Relaxed structures: P-62m Pd2Si(11-21) on R-3c Ba3W2O9(11-20)

3 cells of Pd2Si(11-21) on 2 of Ba3W2O9(11-20), with [2-1-1-3] along [1-10-1]; the film is strained by +3.6% and −2.5% in the plane and +0.3% along its normal. The learned potential PET-MAD placed the film on the substrate, for up to three pairs of terminations. DFT then relaxed up to 6 Å on each side of the interface, with the rest of the substrate held and the rest of the film rigid, and the same atoms of each slab alone.

The interface (48 Ba, 144 O, 90 Pd, 45 Si and 32 W atoms), relaxed in r2SCAN+rVV10:
359
Lattice="7.4355 0 0 2.301 21.7075 0 0 0 44.8" pbc="T T F"
O 4.464 1.005 6.79
O 7.255 4.43 6.792
O 5.614 11.859 6.79
O 8.406 15.284 6.792
O 2.724 8.14 6.895
O 3.875 18.994 6.895
Ba 2.149 2.718 6.971
Ba 5.052 6.382 6.957
Ba 7.838 9.904 6.956
Ba 3.299 13.572 6.971
Ba 6.202 17.236 6.957
Ba 8.989 20.758 6.956
O 2.521 5.45 7.55
O 7.627 7.282 7.541
O 5.259 9.002 7.545
O 3.672 16.303 7.55
O 8.778 18.136 7.541
O 6.41 19.856 7.545
O 2.929 10.826 7.554
O 4.079 21.68 7.554
O 6.897 1.887 7.741
O 4.831 3.538 7.747
O 8.047 12.74 7.741
O 5.981 14.392 7.747
W 1.82 6.961 8.274
W 3.626 9.315 8.277
W 2.971 17.814 8.274
W 4.777 20.169 8.277
W 4.969 1.579 8.395
W 6.759 3.844 8.396
W 6.119 12.433 8.395
W 7.909 14.698 8.396
O 3.739 7.344 9.054
O 1.71 8.93 9.056
O 4.889 18.198 9.054
O 2.86 19.783 9.056
O 5.578 0.059 9.218
O 3.359 1.84 9.23
O 0.939 3.585 9.224
O 6.157 5.365 9.22
O 6.729 10.913 9.218
O 4.509 12.694 9.23
O 2.09 14.438 9.224
O 7.307 16.219 9.22
O 5.867 2.712 9.921
O 1.367 6.413 9.947
O 7.017 13.566 9.921
O 2.518 17.267 9.947
O 4.078 9.865 9.951
O 5.228 20.719 9.951
Ba 0.675 0.909 10.086
Ba 3.624 4.524 10.086
Ba 6.442 8.142 10.118
Ba 1.825 11.763 10.086
Ba 4.774 15.378 10.086
Ba 7.592 18.995 10.118
Ba 2.722 8.14 11.724
Ba 3.872 18.994 11.724
Ba 4.411 0.922 11.773
Ba 7.317 4.505 11.773
O 5.044 6.389 11.8
O 7.835 9.892 11.8
Ba 5.562 11.776 11.773
Ba 8.468 15.359 11.773
O 6.194 17.243 11.8
O 8.986 20.745 11.8
O 2.147 2.713 11.966
O 3.297 13.567 11.966
O 1.874 0.074 12.627
O 7.082 1.836 12.613
O 4.647 3.591 12.613
O 2.419 5.353 12.627
O 3.025 10.927 12.627
O 8.233 12.689 12.613
O 5.797 14.445 12.613
O 3.57 16.207 12.627
O 7.441 7.348 12.703
O 5.439 8.932 12.703
O 8.591 18.202 12.703
O 6.589 19.786 12.703
W 1.238 1.565 13.44
W 3.055 3.862 13.44
W 5.531 6.992 13.44
W 7.348 9.289 13.44
W 2.388 12.419 13.44
W 4.206 14.716 13.44
W 6.681 17.845 13.44
W 8.499 20.143 13.44
O 3.148 1.922 14.177
O 1.145 3.505 14.177
O 4.298 12.775 14.177
O 2.296 14.359 14.177
O 6.167 5.5 14.253
O 3.94 7.263 14.267
O 1.504 9.018 14.267
O 6.712 10.78 14.253
O 7.318 16.354 14.253
O 5.09 18.116 14.267
O 2.655 19.872 14.267
O 7.863 21.634 14.253
O 6.439 8.14 14.914
O 7.59 18.994 14.914
O 0.751 0.962 15.08
O 3.542 4.465 15.08
Ba 1.269 6.349 15.107
Ba 4.175 9.932 15.107
O 1.901 11.816 15.08
O 4.693 15.319 15.08
Ba 2.419 17.203 15.107
Ba 5.325 20.785 15.107
Ba 5.864 2.713 15.156
Ba 7.015 13.567 15.156
Ba 2.147 2.713 16.774
Ba 4.986 6.349 16.823
Ba 7.893 9.932 16.823
Ba 3.297 13.567 16.774
Ba 6.137 17.203 16.823
Ba 9.043 20.785 16.823
O 4.469 0.962 16.851
O 7.26 4.465 16.851
O 5.619 11.816 16.851
O 8.41 15.319 16.851
O 2.722 8.14 17.016
O 3.872 18.994 17.016
O 2.449 5.5 17.677
O 7.657 7.263 17.664
O 5.222 9.018 17.664
O 2.994 10.78 17.677
O 3.6 16.354 17.677
O 8.808 18.116 17.664
O 6.372 19.872 17.664
O 4.145 21.634 17.677
O 6.865 1.922 17.753
O 4.863 3.505 17.753
O 8.016 12.775 17.753
O 6.014 14.359 17.753
W 4.956 1.565 18.49
W 6.773 3.862 18.49
W 1.813 6.992 18.49
W 3.63 9.289 18.49
W 6.106 12.419 18.49
W 7.923 14.716 18.49
W 2.964 17.845 18.49
W 4.781 20.143 18.49
O 3.723 7.348 19.227
O 1.721 8.932 19.227
O 4.873 18.202 19.227
O 2.871 19.786 19.227
O 5.592 0.074 19.303
O 3.364 1.836 19.317
O 0.929 3.591 19.317
O 6.137 5.353 19.303
O 6.742 10.927 19.303
O 4.515 12.689 19.317
O 2.079 14.445 19.317
O 7.287 16.207 19.303
O 5.864 2.713 19.964
O 7.015 13.567 19.964
O 1.326 6.389 20.13
O 4.117 9.892 20.13
O 2.477 17.243 20.13
O 5.268 20.745 20.13
Ba 0.693 0.922 20.157
Ba 3.6 4.505 20.157
Ba 6.439 8.14 20.206
Ba 1.844 11.776 20.157
Ba 4.75 15.359 20.157
Ba 7.59 18.994 20.206
Ba 7.326 4.523 21.826
Ba 2.716 8.109 21.809
Ba 3.899 18.973 21.836
Ba 4.371 0.973 21.853
O 5.101 6.407 21.884
O 7.819 9.916 21.948
Ba 5.577 11.704 21.861
Ba 8.456 15.344 21.854
O 2.142 2.67 22.006
O 3.181 13.465 21.991
O 6.254 17.27 21.951
O 9.014 20.749 21.97
O 5.754 14.437 22.559
O 3.605 16.222 22.585
O 1.847 0.033 22.736
O 7.069 1.793 22.658
O 4.618 3.563 22.708
O 2.439 5.317 22.681
O 7.47 7.365 22.782
O 5.431 8.948 22.788
O 2.969 10.928 22.895
O 8.217 12.697 22.918
O 8.581 18.228 23.063
O 6.661 19.732 23.079
W 1.224 1.565 23.525
W 2.478 12.538 23.522
W 4.243 14.791 23.524
W 3.016 3.825 23.551
W 5.546 6.946 23.566
W 7.346 9.323 23.611
W 6.673 17.746 23.636
W 8.547 20.196 23.595
O 3.15 1.867 24.191
O 1.098 3.509 24.151
O 4.38 12.865 24.158
O 2.369 14.514 24.155
O 6.22 5.429 24.271
O 3.902 7.226 24.264
O 7.37 16.227 24.29
O 5.053 18.114 24.325
O 1.525 9.033 24.372
O 6.662 10.825 24.352
O 2.658 19.839 24.44
O 7.822 21.624 24.402
O 6.426 8.118 24.933
Ba 5.859 2.718 24.995
Ba 1.315 6.379 24.958
Ba 4.136 9.741 25.05
O 4.835 15.457 25.035
O 0.685 1.025 25.148
Ba 6.918 13.583 25.123
Ba 5.244 20.866 25.116
O 3.472 4.407 25.186
Ba 2.576 17.182 25.176
O 2.137 12.229 25.442
O 7.512 18.694 25.465
Si 2.564 12.809 26.97
Si 7.22 18.371 27.062
Pd 3.484 4.175 27.633
Pd 0.135 1.01 27.691
Si 6.865 10.718 27.741
Pd 8.337 8.578 27.834
Pd 4.483 11.369 27.873
Pd 1.762 14.932 27.885
Pd 4.929 18.63 27.885
Si 2.727 20.331 27.862
Pd 4.363 14.126 27.955
Pd 6.476 16.262 27.981
Pd 6.15 6.057 28.133
Pd 4.735 1.578 28.187
Si 2.363 2.09 28.23
Si 5.753 3.689 28.157
Si 1.093 6.223 28.212
Pd 3.316 6.978 28.151
Pd 5.536 8.811 28.238
Pd 7.594 20.453 28.189
Pd 6.945 13.098 28.256
Pd 4.865 21.414 28.307
Pd 1.97 18.163 28.434
Si 3.204 9.311 28.469
Si 4 16.407 28.479
Pd 0.66 3.897 28.604
Pd 1.658 11.217 28.553
Si 6.365 0.416 29.722
Si 4.347 5.399 29.735
Si 7.716 15.031 29.731
Si 6.966 7.828 29.886
Si 5.17 12.642 29.859
Si 5.857 19.84 29.872
Pd 6.826 10.355 30.203
Pd 3.286 20.278 30.226
Pd 1.097 1.423 30.338
Pd 6.032 2.774 30.349
Pd 3.208 3.335 30.347
Pd 2.848 13.197 30.278
Pd 7.364 17.35 30.334
Pd 2.011 5.857 30.358
Pd 2.467 15.983 30.397
Pd 1.755 8.716 30.484
Pd 3.952 10.566 30.494
Pd 5.278 15.073 30.472
Pd 4.602 17.841 30.518
Pd 4.497 7.725 30.636
Pd 3.874 0.568 30.663
Pd 6.524 5.63 30.911
Pd 7.33 13.013 31
Si 2.188 18.271 31.03
Pd 8.01 20.135 30.97
Si 0.808 3.771 31.08
Si 1.589 11.143 31.05
Si 1.819 0.085 32.219
Si 4.458 2.518 32.296
Si 2.517 7.389 32.344
Si 5.266 9.744 32.304
Si 3.309 14.614 32.26
Si 5.966 17.015 32.333
Pd 6.7 0.7 32.447
Pd 7.299 7.935 32.408
Pd 5.647 19.597 32.449
Pd 4.134 5.043 32.454
Pd 4.917 12.325 32.472
Pd 8.234 15.198 32.516
Pd 1.919 2.601 32.942
Pd 6.564 3.51 32.884
Pd 1.292 5.42 32.886
Pd 2.686 9.837 32.942
Pd 7.331 10.745 32.884
Pd 2.059 12.656 32.886
Pd 3.453 17.073 32.942
Pd 8.098 17.981 32.884
Pd 2.826 19.892 32.886
Pd 3.854 0.52 33.417
Si 6.342 5.889 33.428
Pd 4.621 7.756 33.417
Si 7.109 13.125 33.428
Pd 5.388 14.992 33.417
Si 7.876 20.361 33.428
Si 7.42 2.085 34.607
Si 2.691 4.503 34.607
Si 8.187 9.321 34.607
Si 3.458 11.739 34.607
Si 8.954 16.556 34.607
Si 4.224 18.975 34.607
Pd 4.869 2.689 34.932
Pd 2.322 7.009 34.946
Pd 5.636 9.925 34.932
Pd 3.089 14.245 34.946
Pd 6.403 17.16 34.932
Pd 3.856 21.481 34.946
Pd 6.183 0.155 35.215
Pd 4.782 5.476 35.22
Pd 6.95 7.391 35.215
Pd 5.549 12.712 35.22
Pd 7.717 14.627 35.215
Pd 6.316 19.948 35.22
Pd 7.544 4.564 35.303
Pd 8.311 11.799 35.303
Pd 9.078 19.035 35.303
Pd 2.101 2.467 35.671
Pd 2.868 9.703 35.671
Pd 3.635 16.939 35.671
Si 3.779 0.63 35.915
Si 4.546 7.866 35.915
Si 5.313 15.102 35.915
Pd 7.097 1.993 37.099
Si 5.509 4.186 37.133
Pd 2.854 4.823 37.098
Si 0.781 6.633 37.127
Pd 7.864 9.229 37.099
Si 6.276 11.422 37.133
Pd 3.621 12.059 37.098
Si 1.548 13.869 37.127
Pd 8.631 16.465 37.099
Si 7.043 18.658 37.133
Pd 4.388 19.294 37.098
Si 2.315 21.105 37.127
Pd 5.739 6.62 37.593
Pd 6.506 13.856 37.593
Pd 7.273 21.092 37.593
Pd 2.069 0.419 37.668
Pd 4.2 2.304 37.654
Pd 2.836 7.655 37.668
Pd 4.967 9.54 37.654
Pd 3.603 14.891 37.668
Pd 5.734 16.776 37.654
Si 1.833 2.799 38.053
Pd 7.657 4.556 38.094
Si 2.6 10.035 38.053
Pd 8.424 11.791 38.094
Si 3.367 17.271 38.053
Pd 9.191 19.027 38.094

The strained slab of P-62m Pd2Si(11-21) alone (90 Pd and 45 Si atoms), relaxed in r2SCAN+rVV10:
135
Lattice="7.4355 0 0 2.301 21.7075 0 0 0 24" pbc="T T F"
Si 5.96 3.529 6.839
Si 6.715 10.772 6.845
Si 7.491 18.001 6.84
Pd 7.531 1.313 6.868
Pd 3.667 4.197 6.901
Pd 8.288 8.543 6.873
Pd 4.42 11.436 6.902
Pd 9.063 15.778 6.87
Pd 5.2 18.672 6.905
Si 1.13 6.183 6.968
Si 1.904 13.414 6.962
Si 2.663 20.655 6.963
Pd 4.726 1.56 7.19
Pd 6.142 5.981 7.157
Pd 3.322 6.974 7.191
Pd 5.485 8.802 7.2
Pd 6.911 13.219 7.157
Pd 4.092 14.213 7.198
Pd 6.259 16.035 7.192
Pd 7.674 20.45 7.159
Pd 4.855 21.448 7.2
Si 2.407 2.115 7.381
Si 3.164 9.348 7.382
Si 3.939 16.587 7.384
Pd 0.743 3.942 7.63
Pd 1.504 11.176 7.627
Pd 2.275 18.412 7.625
Si 6.259 0.493 8.812
Si 4.37 5.413 8.849
Si 7.014 7.735 8.819
Si 7.79 14.968 8.813
Si 5.137 12.65 8.85
Si 5.897 19.893 8.856
Pd 6.011 2.882 9.298
Pd 1.956 5.877 9.3
Pd 6.777 10.126 9.298
Pd 2.72 13.109 9.299
Pd 7.545 17.354 9.299
Pd 3.476 20.347 9.298
Pd 1.047 1.449 9.469
Pd 3.176 3.337 9.49
Pd 1.807 8.687 9.471
Pd 3.945 10.569 9.491
Pd 2.58 15.921 9.469
Pd 4.71 17.811 9.492
Pd 3.819 0.549 9.654
Pd 4.566 7.769 9.655
Pd 5.348 15.017 9.655
Pd 6.54 5.655 9.952
Pd 7.307 12.893 9.952
Pd 8.07 20.128 9.953
Si 0.793 3.808 10.101
Si 1.56 11.045 10.101
Si 2.324 18.279 10.1
Si 1.784 0.124 11.331
Si 4.486 2.522 11.335
Si 2.548 7.363 11.334
Si 5.253 9.757 11.336
Si 3.318 14.596 11.331
Si 6.02 16.994 11.335
Pd 6.607 0.699 11.454
Pd 4.153 5.098 11.468
Pd 7.367 7.935 11.452
Pd 4.92 12.336 11.465
Pd 8.14 15.171 11.453
Pd 5.687 19.573 11.467
Pd 6.578 3.507 11.904
Pd 1.306 5.418 11.906
Pd 7.345 10.743 11.904
Pd 2.073 12.654 11.906
Pd 8.112 17.979 11.904
Pd 2.84 19.89 11.906
Pd 1.933 2.599 11.962
Pd 2.7 9.835 11.962
Pd 3.467 17.07 11.962
Pd 3.868 0.518 12.438
Si 6.356 5.887 12.448
Pd 4.635 7.754 12.438
Si 7.123 13.123 12.448
Pd 5.402 14.99 12.438
Si 7.89 20.359 12.448
Si 7.434 2.083 13.627
Si 2.704 4.501 13.627
Si 8.201 9.318 13.627
Si 3.471 11.737 13.627
Si 8.968 16.554 13.627
Si 4.238 18.973 13.627
Pd 4.883 2.687 13.953
Pd 2.336 7.007 13.966
Pd 5.65 9.922 13.953
Pd 3.103 14.243 13.966
Pd 6.417 17.158 13.953
Pd 3.87 21.478 13.966
Pd 6.197 0.153 14.235
Pd 4.796 5.474 14.241
Pd 6.964 7.389 14.235
Pd 5.563 12.71 14.241
Pd 7.731 14.625 14.235
Pd 6.33 19.946 14.241
Pd 7.558 4.561 14.323
Pd 8.325 11.797 14.323
Pd 9.092 19.033 14.323
Pd 2.115 2.465 14.691
Pd 2.881 9.701 14.691
Pd 3.649 16.937 14.691
Si 3.793 0.628 14.935
Si 4.56 7.864 14.935
Si 5.327 15.1 14.935
Pd 7.111 1.991 16.119
Pd 2.868 4.82 16.119
Si 0.795 6.631 16.147
Pd 7.878 9.227 16.119
Pd 3.635 12.056 16.119
Si 1.562 13.867 16.147
Pd 8.645 16.462 16.119
Pd 4.402 19.292 16.119
Si 2.329 21.103 16.147
Si 5.523 4.184 16.154
Si 6.29 11.42 16.154
Si 7.057 18.656 16.154
Pd 5.753 6.618 16.613
Pd 6.52 13.853 16.613
Pd 7.287 21.089 16.613
Pd 2.083 0.417 16.689
Pd 4.214 2.302 16.674
Pd 2.85 7.653 16.689
Pd 4.981 9.537 16.674
Pd 3.617 14.888 16.689
Pd 5.748 16.773 16.674
Si 1.847 2.797 17.074
Pd 7.671 4.553 17.114
Si 2.614 10.033 17.074
Pd 8.438 11.789 17.114
Si 3.381 17.268 17.074
Pd 9.205 19.025 17.114
